Relaxed structures from a DFT study of HCN adsorbed on Al-terminated γ-TiAl(110)

They can include metastable forms and reference structures, such as a clean host or a free molecule. Learned potentials proposed many of the starting structures, and made any amorphous part.

A slab (Al48CHNTi36), relaxed in rev-vdW-DF2 with the first 48 atoms held:
87
Lattice="12.1905 0 0 -4.0635 11.2331 0 0 0 22.5" pbc="T T F"
Al 0 1.404 6
Al 4.064 1.404 6
Al 8.127 1.404 6
Al 0 4.212 6
Al 4.064 4.212 6
Al 8.127 4.212 6
Al 0 7.021 6
Al 4.064 7.021 6
Al 8.127 7.021 6
Al 0 9.829 6
Al 4.064 9.829 6
Al 8.127 9.829 6
Ti 2.032 0 7.404
Ti 6.095 0 7.404
Ti 10.159 0 7.404
Ti 2.032 2.808 7.404
Ti 6.095 2.808 7.404
Ti 10.159 2.808 7.404
Ti -2.032 5.617 7.404
Ti 2.032 5.617 7.404
Ti 6.095 5.617 7.404
Ti -2.032 8.425 7.404
Ti 2.032 8.425 7.404
Ti 6.095 8.425 7.404
Al 0 1.404 8.808
Al 4.064 1.404 8.808
Al 8.127 1.404 8.808
Al 0 4.212 8.808
Al 4.064 4.212 8.808
Al 8.127 4.212 8.808
Al 0 7.021 8.808
Al 4.064 7.021 8.808
Al 8.127 7.021 8.808
Al 0 9.829 8.808
Al 4.064 9.829 8.808
Al 8.127 9.829 8.808
Ti 2.032 0 10.212
Ti 6.095 0 10.212
Ti 10.159 0 10.212
Ti 2.032 2.808 10.212
Ti 6.095 2.808 10.212
Ti 10.159 2.808 10.212
Ti -2.032 5.617 10.212
Ti 2.032 5.617 10.212
Ti 6.095 5.617 10.212
Ti -2.032 8.425 10.212
Ti 2.032 8.425 10.212
Ti 6.095 8.425 10.212
Al 0.016 1.406 11.64
Al 4.041 1.414 11.632
Al 0.002 4.216 11.64
Al 4.051 4.211 11.631
Al 8.128 4.194 11.638
Al 0.009 7.014 11.639
Al 4.063 7.037 11.63
Al 8.133 7.006 11.624
Al -0.013 9.815 11.624
Al 4.071 9.846 11.627
Al 8.147 9.819 11.62
Al 8.111 1.394 11.673
Ti 6.081 2.804 13.049
Ti 2.065 5.641 13.048
Ti 6.072 5.62 13.012
Ti -2.026 8.394 13.02
Ti 6.12 8.424 13.012
Ti 1.938 11.221 13.003
Ti 2.008 2.815 13.091
Ti 10.161 2.762 13.101
Ti 10.151 5.584 13.062
Ti 2.046 8.459 13.084
Ti -2.035 11.228 13.062
Ti 6.145 11.189 13.07
Al 8.119 6.997 14.349
Al 8.209 9.764 14.344
Al 4.135 9.928 14.325
Al 4.054 1.407 14.372
Al 4.069 4.223 14.354
Al 8.083 4.217 14.359
Al 0.052 4.25 14.36
Al -0.006 7.024 14.355
Al 4.102 7.048 14.367
Al -0.032 9.814 14.359
Al 0.082 1.381 14.489
N 10.284 1.395 14.553
Al 7.66 1.462 14.685
C 9.363 0.544 15.195
H 9.706 0.059 16.122

A slab (Al48CHNTi36), relaxed in rev-vdW-DF2 with the first 48 atoms held:
87
Lattice="12.1905 0 0 -4.0635 11.2331 0 0 0 22.5" pbc="T T F"
Al 0 1.404 6
Al 4.064 1.404 6
Al 8.127 1.404 6
Al 0 4.212 6
Al 4.064 4.212 6
Al 8.127 4.212 6
Al 0 7.021 6
Al 4.064 7.021 6
Al 8.127 7.021 6
Al 0 9.829 6
Al 4.064 9.829 6
Al 8.127 9.829 6
Ti 2.032 0 7.404
Ti 6.095 0 7.404
Ti 10.159 0 7.404
Ti 2.032 2.808 7.404
Ti 6.095 2.808 7.404
Ti 10.159 2.808 7.404
Ti -2.032 5.617 7.404
Ti 2.032 5.617 7.404
Ti 6.095 5.617 7.404
Ti -2.032 8.425 7.404
Ti 2.032 8.425 7.404
Ti 6.095 8.425 7.404
Al 0 1.404 8.808
Al 4.064 1.404 8.808
Al 8.127 1.404 8.808
Al 0 4.212 8.808
Al 4.064 4.212 8.808
Al 8.127 4.212 8.808
Al 0 7.021 8.808
Al 4.064 7.021 8.808
Al 8.127 7.021 8.808
Al 0 9.829 8.808
Al 4.064 9.829 8.808
Al 8.127 9.829 8.808
Ti 2.032 0 10.212
Ti 6.095 0 10.212
Ti 10.159 0 10.212
Ti 2.032 2.808 10.212
Ti 6.095 2.808 10.212
Ti 10.159 2.808 10.212
Ti -2.032 5.617 10.212
Ti 2.032 5.617 10.212
Ti 6.095 5.617 10.212
Ti -2.032 8.425 10.212
Ti 2.032 8.425 10.212
Ti 6.095 8.425 10.212
Al -0.007 1.387 11.627
Al 4.076 1.418 11.624
Al 8.107 1.414 11.621
Al 0 4.196 11.63
Al 4.055 4.219 11.639
Al 8.121 4.226 11.624
Al 0.012 7.021 11.631
Al 4.061 7.017 11.64
Al 8.126 7.039 11.638
Al 0.023 9.818 11.631
Al 4.048 9.827 11.64
Al 8.143 9.839 11.673
Ti 2.126 0.011 13.002
Ti 6.089 2.838 13.021
Ti 10.135 2.809 13.012
Ti -2.009 5.613 13.011
Ti 1.998 5.592 13.049
Ti -2.017 8.428 13.049
Ti 6.098 0.004 13.062
Ti 10.109 0.043 13.07
Ti 2.017 2.773 13.085
Ti 6.104 5.647 13.063
Ti 2.056 8.417 13.092
Ti 6.092 8.469 13.099
Al -0.072 1.304 14.325
Al 8.046 1.468 14.344
Al 8.135 4.235 14.35
Al 4.095 1.418 14.359
Al -0.038 4.184 14.368
Al 4.069 4.208 14.355
Al -0.005 7.009 14.354
Al 4.011 6.981 14.36
Al 8.171 7.016 14.36
Al 0.01 9.825 14.371
Al 3.981 9.851 14.489
N 5.969 9.835 14.553
Al 8.593 9.772 14.681
C 6.89 10.686 15.195
H 6.547 11.169 16.123

A slab (Al48CHNTi36), relaxed in rev-vdW-DF2 with the first 48 atoms held:
87
Lattice="12.1905 0 0 -4.0635 11.2331 0 0 0 22.5" pbc="T T F"
Al 0 1.404 6
Al 4.064 1.404 6
Al 8.127 1.404 6
Al 0 4.212 6
Al 4.064 4.212 6
Al 8.127 4.212 6
Al 0 7.021 6
Al 4.064 7.021 6
Al 8.127 7.021 6
Al 0 9.829 6
Al 4.064 9.829 6
Al 8.127 9.829 6
Ti 2.032 0 7.404
Ti 6.095 0 7.404
Ti 10.159 0 7.404
Ti 2.032 2.808 7.404
Ti 6.095 2.808 7.404
Ti 10.159 2.808 7.404
Ti -2.032 5.617 7.404
Ti 2.032 5.617 7.404
Ti 6.095 5.617 7.404
Ti -2.032 8.425 7.404
Ti 2.032 8.425 7.404
Ti 6.095 8.425 7.404
Al 0 1.404 8.808
Al 4.064 1.404 8.808
Al 8.127 1.404 8.808
Al 0 4.212 8.808
Al 4.064 4.212 8.808
Al 8.127 4.212 8.808
Al 0 7.021 8.808
Al 4.064 7.021 8.808
Al 8.127 7.021 8.808
Al 0 9.829 8.808
Al 4.064 9.829 8.808
Al 8.127 9.829 8.808
Ti 2.032 0 10.212
Ti 6.095 0 10.212
Ti 10.159 0 10.212
Ti 2.032 2.808 10.212
Ti 6.095 2.808 10.212
Ti 10.159 2.808 10.212
Ti -2.032 5.617 10.212
Ti 2.032 5.617 10.212
Ti 6.095 5.617 10.212
Ti -2.032 8.425 10.212
Ti 2.032 8.425 10.212
Ti 6.095 8.425 10.212
Al 0 1.399 11.616
Al 4.063 1.418 11.639
Al 8.108 1.395 11.646
Al -0.011 4.215 11.626
Al 8.127 4.187 11.621
Al -0.003 7.012 11.641
Al 4.073 7.024 11.642
Al 8.14 7.031 11.617
Al 0.012 9.82 11.64
Al 4.046 9.817 11.646
Al 8.139 9.827 11.623
Al 4.053 4.236 11.653
Ti 10.19 0.003 13.035
Ti 1.995 2.812 12.995
Ti 10.166 2.786 13.017
Ti 6.213 5.613 13
Ti 10.116 5.598 13.032
Ti 6.127 8.441 13.034
Ti -2.029 11.221 13.018
Ti 6.051 2.846 13.101
Ti -2.013 8.409 13.057
Ti 2.02 8.357 13.125
Ti 1.991 11.23 13.069
Ti 1.988 5.616 13.151
Al 0.013 1.396 14.35
Al 8.123 1.409 14.35
Al 8.156 9.827 14.35
Al 4.005 1.4 14.375
Al -0.076 4.163 14.352
Al 4.023 4.211 14.432
Al 8.139 4.191 14.367
Al -0.111 6.945 14.409
Al 8.138 7.028 14.366
Al 4.324 7.19 14.437
Al -0.033 9.82 14.368
Al 4.09 9.901 14.353
N 3.142 5.762 14.95
C 2.252 6.88 14.9
H 1.928 7.238 15.894
